Relaxed structures: F-43m InSb(110) on Fm-3m SnTe(110)

1 cell of InSb(110) on 1 of SnTe(110), with [1-10] along [1-10]; the film is strained by −2.9% and −2.9% in the plane and +2.4% along its normal. The learned potential PET-MAD placed the film on the substrate, for up to three pairs of terminations. DFT then relaxed up to 6 Å on each side of the interface, with the rest of the substrate held and the rest of the film rigid, and the same atoms of each slab alone.

The interface (10 In, 10 Sb, 10 Sn and 10 Te atoms), relaxed in r2SCAN+rVV10:
40
Lattice="4.4811 0 0 0 6.3372 0 0 0 57.6" pbc="T T F"
Te 2.237 6.263 6.725
Sn 2.24 3.332 6.821
Te 4.478 3.12 8.832
Sn 0.003 6.334 8.758
Te 2.24 0 11.21
Sn 2.24 3.169 11.21
Sn 0 0 13.45
Te 0 3.169 13.45
Te 2.24 0 15.691
Sn 2.24 3.169 15.691
Sn 0 0 17.932
Te 0 3.169 17.932
Te 2.24 0 20.172
Sn 2.24 3.169 20.172
Sn 0.009 6.278 22.349
Te 4.48 3.214 22.407
Te 2.242 0.038 24.655
Sn 2.244 3.113 24.703
Sn 0.012 6.241 26.781
Te 0 3.263 26.877
Sb 2.233 0.404 29.15
In 4.474 2.104 29.565
In 2.224 5.466 31.646
Sb 4.464 3.813 31.763
Sb 2.225 0.585 34.069
In 4.466 2.231 34.069
Sb 4.465 3.754 36.432
In 2.225 5.4 36.432
Sb 2.225 0.585 38.795
In 4.466 2.231 38.795
Sb 4.465 3.754 41.158
In 2.225 5.4 41.158
Sb 2.225 0.585 43.522
In 4.466 2.231 43.522
Sb 4.465 3.754 45.885
In 2.225 5.4 45.885
Sb 2.228 0.634 48.199
In 4.469 2.301 48.322
In 2.222 4.913 50.057
Sb 4.462 3.514 50.904

The strained slab of F-43m InSb(110) alone (10 In and 10 Sb atoms), relaxed in r2SCAN+rVV10:
20
Lattice="4.4811 0 0 0 6.3372 0 0 0 35.84" pbc="T T F"
Sb 2.215 0.342 6.976
In 4.456 1.75 7.83
In 2.218 5.483 9.558
Sb 4.459 3.809 9.699
Sb 2.218 0.583 12.012
In 4.46 2.229 12.012
Sb 4.458 3.751 14.375
In 2.219 5.397 14.375
Sb 2.218 0.583 16.738
In 4.46 2.229 16.738
Sb 4.458 3.751 19.102
In 2.219 5.397 19.102
Sb 2.218 0.583 21.465
In 4.46 2.229 21.465
Sb 4.458 3.751 23.828
In 2.219 5.397 23.828
Sb 2.221 0.632 26.142
In 4.463 2.299 26.265
In 2.215 4.91 28
Sb 4.456 3.512 28.847
